Relaxed crystal structures

ScC3Bi4 (R-3m), relaxed in r2SCAN+rVV10:
{"group": "R-3m", "cell": {"a": 4.343, "c": 66.214}, "sites": [["Sc", "6c", 0, 0, 0.3019], ["C", "18f", 0.3331, 0, 0], ["Bi", "6c", 0, 0, 0.0551], ["Bi", "6c", 0, 0, 0.1533], ["Bi", "6c", 0, 0, 0.2431], ["Bi", "6c", 0, 0, 0.4505]]}

ScC3Bi4 (P3m1), relaxed in r2SCAN+rVV10:
{"group": "P3m1", "cell": {"a": 4.239, "c": 24.853}, "sites": [["C", "6e", 0.3334, 0, 0], ["Bi", "1a", 0, 0, 0.1447], ["Bi", "1b", "1/3", "2/3", 0.218], ["Bi", "1c", "2/3", "1/3", 0.3172], ["Sc", "1a", 0, 0, 0.3878], ["Bi", "1b", "1/3", "2/3", 0.4618], ["Sc", "1a", 0, 0, 0.5309], ["Bi", "1c", "2/3", "1/3", 0.6068], ["Bi", "1b", "1/3", "2/3", 0.6873], ["Bi", "1a", 0, 0, 0.7841], ["Bi", "1c", "2/3", "1/3", 0.8584]]}

CBi (P-3m1), no spin, relaxed in r2SCAN+rVV10:
{"group": "P-3m1", "cell": {"a": 4.283, "c": 17.705}, "sites": [["C", "6g", 0.3333, 0, 0], ["Bi", "2d", "1/3", "2/3", 0.2008], ["Bi", "2c", 0, 0, 0.2976], ["Bi", "2d", "2/3", "1/3", 0.4517]]}

ScC3Bi4 (P3m1), relaxed in r2SCAN+rVV10:
{"group": "P3m1", "cell": {"a": 4.299, "c": 23.412}, "sites": [["C", "6e", 0.3327, -0.0002, 0], ["Sc", "1a", 0, 0, 0.0878], ["Bi", "1b", "1/3", "2/3", 0.1604], ["Sc", "1a", 0, 0, 0.2376], ["Bi", "1c", "2/3", "1/3", 0.309], ["Bi", "1a", 0, 0, 0.4068], ["Bi", "1b", "1/3", "2/3", 0.4847], ["Bi", "1c", "2/3", "1/3", 0.5902], ["Bi", "1a", 0, 0, 0.6648], ["Bi", "1b", "1/3", "2/3", 0.7774], ["Bi", "1c", "2/3", "1/3", 0.8508]]}

ScC3Bi4 (P3), relaxed in r2SCAN+rVV10:
{"group": "P3", "cell": {"a": 4.289, "c": 117.167}, "sites": [["C", "3d", 0.3333, 0, 0], ["C", "3d", 0.6667, 0, 0], ["C", "1a", 0, 0, 0.0286], ["C", "1b", "1/3", "2/3", 0.0286], ["C", "1c", "2/3", "1/3", 0.0286], ["C", "3d", 0.3333, 0, 0.0286], ["C", "3d", 0.3333, 0, 0.0572], ["C", "3d", 0.6667, 0, 0.0572], ["C", "1a", 0, 0, 0.0857], ["C", "1b", "1/3", "2/3", 0.0857], ["C", "1c", "2/3", "1/3", 0.0857], ["C", "3d", 0.3333, 0, 0.0857], ["C", "3d", 0.3328, -0.0001, 0.114], ["C", "3d", 0.6671, -0.0001, 0.114], ["Sc", "1a", 0, 0, 0.1315], ["Sc", "1a", 0, 0, 0.1609], ["Sc", "1a", 0, 0, 0.1907], ["Sc", "1a", 0, 0, 0.2204], ["Sc", "1a", 0, 0, 0.2501], ["Sc", "1a", 0, 0, 0.2798], ["Sc", "1a", 0, 0, 0.3096], ["Sc", "1a", 0, 0, 0.3393], ["Sc", "1a", 0, 0, 0.3691], ["Sc", "1a", 0, 0, 0.3992], ["Bi", "1b", "1/3", "2/3", 0.146], ["Bi", "1c", "2/3", "1/3", 0.1757], ["Bi", "1b", "1/3", "2/3", 0.2055], ["Bi", "1c", "2/3", "1/3", 0.2352], ["Bi", "1b", "1/3", "2/3", 0.265], ["Bi", "1c", "2/3", "1/3", 0.2947], ["Bi", "1b", "1/3", "2/3", 0.3244], ["Bi", "1c", "2/3", "1/3", 0.3542], ["Bi", "1b", "1/3", "2/3", 0.384], ["Bi", "1c", "2/3", "1/3", 0.4138], ["Bi", "1a", 0, 0, 0.433], ["Bi", "1b", "1/3", "2/3", 0.4489], ["Bi", "1c", "2/3", "1/3", 0.4694], ["Bi", "1a", 0, 0, 0.4846], ["Bi", "1b", "1/3", "2/3", 0.5064], ["Bi", "1c", "2/3", "1/3", 0.5212], ["Bi", "1a", 0, 0, 0.5437], ["Bi", "1b", "1/3", "2/3", 0.5584], ["Bi", "1c", "2/3", "1/3", 0.5811], ["Bi", "1a", 0, 0, 0.5958], ["Bi", "1b", "1/3", "2/3", 0.6185], ["Bi", "1c", "2/3", "1/3", 0.6332], ["Bi", "1a", 0, 0, 0.6559], ["Bi", "1b", "1/3", "2/3", 0.6706], ["Bi", "1c", "2/3", "1/3", 0.6932], ["Bi", "1a", 0, 0, 0.7079], ["Bi", "1b", "1/3", "2/3", 0.7305], ["Bi", "1c", "2/3", "1/3", 0.7452], ["Bi", "1a", 0, 0, 0.7679], ["Bi", "1b", "1/3", "2/3", 0.7826], ["Bi", "1c", "2/3", "1/3", 0.8052], ["Bi", "1a", 0, 0, 0.8199], ["Bi", "1b", "1/3", "2/3", 0.8426], ["Bi", "1c", "2/3", "1/3", 0.8573], ["Bi", "1a", 0, 0, 0.88], ["Bi", "1b", "1/3", "2/3", 0.8946], ["Bi", "1c", "2/3", "1/3", 0.9175], ["Bi", "1a", 0, 0, 0.9321], ["Bi", "1b", "1/3", "2/3", 0.9552], ["Bi", "1c", "2/3", "1/3", 0.9699]]}

ScC3Bi4 (P4/mmm), relaxed in r2SCAN+rVV10:
{"group": "P4/mmm", "cell": {"a": 5.502, "c": 6.966}, "sites": [["Sc", "1a", 0, 0, 0], ["C", "1b", 0, 0, 0.5], ["C", "2g", 0, 0, 0.3136], ["Bi", "4i", 0, 0.5, 0.2149]]}

C6Bi11 (P-3m1), no spin, relaxed in r2SCAN+rVV10:
{"group": "P-3m1", "cell": {"a": 4.28, "c": 28.129}, "sites": [["C", "6g", 0.3332, 0, 0], ["Bi", "2d", "2/3", "1/3", 0.1268], ["Bi", "2d", "1/3", "2/3", 0.1886], ["Bi", "2c", 0, 0, 0.2812], ["Bi", "2d", "2/3", "1/3", 0.3457], ["Bi", "2d", "1/3", "2/3", 0.4283], ["Bi", "1b", 0, 0, 0.5]]}

ScC3Bi4 (R3m), relaxed in r2SCAN+rVV10:
{"group": "R3m", "cell": {"a": 4.291, "c": 140.86}, "sites": [["Sc", "3a", 0, 0, 0], ["Sc", "3a", 0, 0, 0.0251], ["Sc", "3a", 0, 0, 0.31], ["Sc", "3a", 0, 0, 0.3824], ["C", "18c", 0, 0.3334, 0.9383], ["C", "18c", 0.0004, 0.3339, 0.9621], ["Bi", "3a", 0, 0, 0.0614], ["Bi", "3a", 0, 0, 0.1081], ["Bi", "3a", 0, 0, 0.1408], ["Bi", "3a", 0, 0, 0.184], ["Bi", "3a", 0, 0, 0.2345], ["Bi", "3a", 0, 0, 0.3459], ["Bi", "3a", 0, 0, 0.424], ["Bi", "3a", 0, 0, 0.5052], ["Bi", "3a", 0, 0, 0.5486], ["Bi", "3a", 0, 0, 0.6549], ["Bi", "3a", 0, 0, 0.7036], ["Bi", "3a", 0, 0, 0.7442], ["Bi", "3a", 0, 0, 0.7873], ["Bi", "3a", 0, 0, 0.8198], ["Bi", "3a", 0, 0, 0.8698], ["Bi", "3a", 0, 0, 0.9133]]}
